Relaxed point defects in Bi2O2S (Pnnm)

Each is one defect in a periodic cell, named by the atoms that it adds and removes. Nearby atoms may have rearranged, and its site needn't be the most stable one. Unless it was free, the lattice is the bulk crystal's, which may come from another functional.

Br in place of one O atom (Bi32BrO31S16, charge +1), loosely relaxed in r2SCAN:
80
Lattice="-7.8404 0 7.6979 -7.8404 0 -7.6979 0 -11.9647 0" pbc="T T T"
Bi -9.451 -10.165 -5.799
O -7.564 -8.996 -5.783
O -8.233 -2.873 -5.708
Bi -6.472 -1.515 -5.592
Bi -4.258 -4.21 -3.961
O -9.545 -8.969 -3.855
Bi -7.413 -7.705 -3.87
Bi -8.212 -4.189 -3.877
O -6.148 -2.983 -3.901
S -4 -0.08 -3.891
S -7.88 -0.044 -3.859
O -5.593 -8.991 -3.849
Bi -11.442 -7.738 -3.798
O -10.098 -2.989 -3.849
S -13.584 -6.239 -1.966
S -2.066 -5.927 -1.959
O -8.051 -2.969 -1.969
O -4.242 -2.988 -1.971
Bi -10.194 -1.68 -1.961
Bi -6.209 -1.702 -1.961
Bi -2.4 -1.704 -1.955
Bi -13.321 -10.261 -1.921
Bi -9.403 -10.211 -1.896
Bi -5.521 -10.241 -1.885
O -11.467 -9.024 -1.922
O -7.551 -8.982 -1.921
O -3.665 -8.977 -1.914
S -5.926 -5.999 -1.871
S -9.783 -5.94 -1.883
O -11.847 -3.075 -1.875
S -11.671 -11.867 0.006
S -7.74 -11.865 0.011
S -3.947 -11.89 0.002
O -13.417 -8.996 0
O -9.533 -8.985 0.003
O -5.605 -8.948 0
O -1.706 -8.923 -0.003
Bi -11.425 -7.766 0.014
Bi -15.188 -7.682 0.014
Bi -7.444 -7.661 0.01
Bi -3.585 -7.712 0.014
Bi -11.472 -4.461 -0.038
Bi -0.882 -4.497 -0.025
Bi -4.384 -4.269 -0.019
Bi -8.033 -4.215 -0.025
Br -13.98 -3.367 0.011
O -9.892 -2.95 -0.009
O -2.392 -2.955 -0.003
O -6.144 -2.933 -0.005
S -15.675 -0.001 -0.001
Bi -13.315 -10.266 1.915
Bi -9.397 -10.216 1.88
Bi -5.522 -10.242 1.869
O -11.467 -9.027 1.935
O -7.547 -8.984 1.939
O -3.666 -8.974 1.924
S -5.914 -6.001 1.882
S -9.795 -5.939 1.893
S -2.044 -5.93 1.946
O -11.847 -3.069 1.853
O -8.057 -2.972 1.948
Bi -10.192 -1.684 1.945
Bi -2.404 -1.702 1.947
S -13.6 -6.245 1.982
O -4.24 -2.987 1.954
Bi -6.221 -1.699 1.957
Bi -11.439 -7.74 3.817
Bi -8.216 -4.196 3.836
O -10.1 -2.99 3.841
O -9.539 -8.962 3.859
O -5.588 -8.99 3.851
Bi -7.414 -7.711 3.885
Bi -4.267 -4.211 3.913
O -6.151 -2.986 3.894
S -7.886 -0.069 3.859
S -3.997 -0.089 3.894
Bi -6.479 -1.527 5.595
O -8.236 -2.887 5.697
Bi -9.453 -10.164 5.792
O -7.559 -9 5.792

Br in place of one O atom (Bi32BrO31S16, charge +1), relaxed in HSE06:
80
Lattice="-7.8404 0 7.6979 -7.8404 0 -7.6979 0 -11.9647 0" pbc="T T T"
Bi -9.41 -10.152 -5.801
O -7.535 -9 -5.781
O -8.257 -2.863 -5.689
Bi -6.533 -1.505 -5.583
Bi -4.289 -4.197 -3.961
O -9.529 -8.971 -3.857
O -5.558 -8.992 -3.851
Bi -7.354 -7.709 -3.88
Bi -8.252 -4.173 -3.867
O -10.13 -2.986 -3.854
O -6.172 -2.986 -3.899
S -4.027 -0.105 -3.895
Bi -11.402 -7.75 -3.794
S -7.909 -0.054 -3.849
S -13.571 -6.269 -1.96
O -8.075 -2.966 -1.971
O -4.265 -2.985 -1.964
Bi -10.251 -1.674 -1.966
Bi -6.248 -1.707 -1.965
Bi -2.432 -1.711 -1.951
Bi -13.266 -10.265 -1.923
Bi -9.343 -10.201 -1.894
Bi -5.485 -10.236 -1.879
O -11.44 -9.027 -1.925
O -7.517 -8.985 -1.923
O -3.641 -8.978 -1.913
S -5.934 -6.011 -1.859
S -9.797 -5.927 -1.875
S -2.096 -5.892 -1.941
O -11.864 -3.087 -1.881
S -11.658 -11.855 0.007
S -3.947 -11.884 0.002
S -7.715 -11.84 0.016
O -13.38 -9.008 0.001
O -9.51 -8.987 0.002
O -5.576 -8.943 -0.001
O -1.687 -8.921 -0.003
Bi -11.368 -7.775 0.015
Bi -15.117 -7.688 0.014
Bi -3.549 -7.719 0.013
Bi -7.385 -7.645 0.009
Bi -11.509 -4.46 -0.041
Bi -0.915 -4.513 -0.023
Bi -4.429 -4.261 -0.019
Bi -8.084 -4.205 -0.026
Br -14.01 -3.364 0.011
O -2.401 -2.961 -0.003
O -9.925 -2.949 -0.009
O -6.174 -2.927 -0.005
S -0.015 -0.019 -0.002
Bi -13.259 -10.272 1.918
Bi -9.336 -10.208 1.875
Bi -5.484 -10.237 1.858
O -11.439 -9.03 1.939
O -7.511 -8.989 1.942
O -3.642 -8.973 1.921
S -5.919 -6.017 1.873
S -9.811 -5.928 1.888
S -2.073 -5.897 1.927
O -11.865 -3.08 1.858
O -8.082 -2.968 1.949
O -4.264 -2.985 1.948
Bi -10.248 -1.68 1.949
Bi -2.439 -1.708 1.943
S -13.589 -6.273 1.978
Bi -6.262 -1.704 1.96
Bi -11.394 -7.751 3.814
Bi -8.258 -4.184 3.826
O -10.131 -2.988 3.846
S -7.917 -0.082 3.848
O -9.519 -8.963 3.862
O -5.552 -8.994 3.853
Bi -7.355 -7.716 3.896
Bi -4.3 -4.197 3.912
O -6.175 -2.991 3.891
S -4.023 -0.115 3.9
Bi -6.541 -1.519 5.586
O -8.261 -2.879 5.676
Bi -9.413 -10.15 5.793
O -7.528 -9.006 5.79

Br in place of one O atom (Bi32BrO31S16, atomic moments summing to 0.7 μB), relaxed in HSE06:
80
Lattice="-7.8404 0 7.6979 -7.8404 0 -7.6979 0 -11.9647 0" pbc="T T T"
Bi -9.432 -10.158 -5.795
O -7.546 -9.008 -5.781
O -8.241 -2.861 -5.685
Bi -6.512 -1.496 -5.578
Bi -4.271 -4.211 -3.954
O -9.534 -8.966 -3.856
Bi -7.382 -7.713 -3.874
Bi -8.231 -4.178 -3.863
O -10.116 -2.991 -3.858
O -6.16 -2.99 -3.898
S -4.021 -0.105 -3.899
O -5.569 -8.99 -3.848
Bi -11.428 -7.746 -3.797
S -7.896 -0.04 -3.849
S -13.568 -6.26 -1.966
O -8.065 -2.969 -1.969
O -4.256 -2.99 -1.961
Bi -10.235 -1.683 -1.963
Bi -6.228 -1.715 -1.962
Bi -13.286 -10.263 -1.925
Bi -9.369 -10.204 -1.894
Bi -5.507 -10.243 -1.875
O -11.449 -9.023 -1.931
O -7.53 -8.989 -1.926
O -3.654 -8.983 -1.915
S -5.93 -6.029 -1.863
S -9.788 -5.94 -1.89
S -2.084 -5.905 -1.94
O -11.851 -3.097 -1.885
Bi -2.407 -1.722 -1.947
S -11.653 -11.86 0.009
S -3.951 -11.888 0.001
S -7.715 -11.84 0.019
O -13.383 -9.005 0.002
O -9.517 -8.986 0.002
O -5.589 -8.947 0.001
O -1.699 -8.923 -0.002
Bi -11.396 -7.776 0.014
Bi -15.152 -7.698 0.012
Bi -3.575 -7.72 0.01
Bi -7.411 -7.646 0.007
Bi -11.512 -4.474 -0.037
Bi -0.886 -4.54 -0.021
Bi -4.405 -4.267 -0.014
Bi -8.072 -4.217 -0.021
Br -13.988 -3.338 0.011
O -9.917 -2.967 -0.013
O -2.391 -2.983 -0.008
O -6.164 -2.937 -0.007
S -0.011 -0.026 -0.001
Bi -13.28 -10.267 1.923
Bi -9.363 -10.214 1.87
Bi -5.505 -10.246 1.858
O -11.446 -9.026 1.94
O -7.527 -8.993 1.936
O -3.653 -8.978 1.917
S -5.917 -6.026 1.866
S -9.801 -5.937 1.896
S -2.07 -5.903 1.918
O -11.85 -3.09 1.867
O -4.253 -2.991 1.948
Bi -10.231 -1.692 1.944
Bi -2.411 -1.72 1.936
S -13.587 -6.272 1.976
O -8.075 -2.972 1.952
Bi -6.242 -1.711 1.955
Bi -11.418 -7.748 3.817
Bi -8.237 -4.191 3.828
O -10.119 -2.995 3.849
S -7.903 -0.068 3.849
O -9.527 -8.961 3.866
O -5.565 -8.993 3.853
Bi -7.388 -7.727 3.888
Bi -4.28 -4.211 3.914
O -6.164 -2.998 3.884
S -4.017 -0.117 3.903
Bi -6.521 -1.512 5.575
O -8.243 -2.877 5.678
Bi -9.436 -10.158 5.791
O -7.537 -9.017 5.781
